Relaxed point defects in Pt7Au (Fm-3m)

Each is one defect in a periodic cell, named by the atoms that it adds and removes. Nearby atoms may have rearranged, and its site needn't be the most stable one. Unless it was free, the lattice is the bulk crystal's, which may come from another functional.

One interstitial Ne atom (Au8NePt56, net moment 5.1 μB), relaxed in r2SCAN with the lattice free:
65
Lattice="7.9865 -0.0002 -7.9864 -7.9865 7.9865 0.0001 -15.9731 15.9732 15.973" pbc="T T T"
Pt 5.991 1.994 -7.956
Pt 1.998 5.988 -7.579
Pt 5.991 0.032 -5.994
Pt 4.029 1.994 -5.994
Pt 0.006 3.996 -3.993
Au 3.991 3.994 -3.994
Pt 1.998 5.988 -3.996
Au 0.004 7.981 -3.994
Pt -1.996 9.981 -4.031
Pt 1.998 0.41 -2.001
Pt 1.998 3.992 -2.001
Pt -3.58 5.988 -2.001
Pt 0.002 5.988 -2.001
Pt -1.947 8.052 -1.996
Pt -3.925 10.03 -1.996
Au -4.055 7.921 -0.067
Au 0.004 3.994 -0.007
Pt 0.006 7.98 -0.009
Pt -1.996 9.981 0.033
Pt -3.997 11.982 -0.008
Pt -5.989 13.974 -0.005
Pt -1.947 5.992 0.063
Pt -5.985 10.03 0.063
Pt -5.985 11.91 1.944
Pt -8.053 13.979 1.944
Pt -1.996 3.957 1.993
Pt -3.925 5.992 2.042
Pt -1.996 8.021 1.993
Pt -5.985 8.052 2.041
Pt -8.02 9.981 1.993
Pt -3.956 9.981 1.993
Pt -5.989 13.974 3.577
Pt -5.985 9.932 3.922
Pt -10.031 13.979 3.922
Pt -3.997 7.98 3.994
Pt -9.982 17.967 3.953
Pt -7.923 12.041 4.052
Au -4.055 12.041 4.052
Au -7.923 15.908 4.052
Pt -5.989 7.984 5.986
Pt -8.053 9.932 5.99
Pt -5.989 11.566 5.986
Pt -10.031 11.911 5.99
Pt -11.98 13.974 5.986
Pt -8.397 13.974 5.986
Ne -5.989 13.974 5.986
Pt -10.031 16.038 5.982
Pt -11.911 17.919 5.982
Au -7.922 12.041 7.919
Pt -7.923 15.908 7.92
Pt -12.042 20.027 7.92
Pt -10.031 13.97 8.05
Au -11.982 15.968 7.979
Pt -13.98 17.919 8.05
Pt -11.911 13.97 9.93
Pt -13.98 16.039 9.93
Pt -9.982 11.941 9.979
Pt -16.009 17.968 9.979
Pt -13.98 19.897 10.028
Pt -16.039 21.957 10.028
Pt -13.98 18.017 11.909
Pt -17.92 21.957 11.908
Pt -12.042 15.908 12.039
Pt -16.039 18.017 13.968
Pt -17.92 19.897 13.968
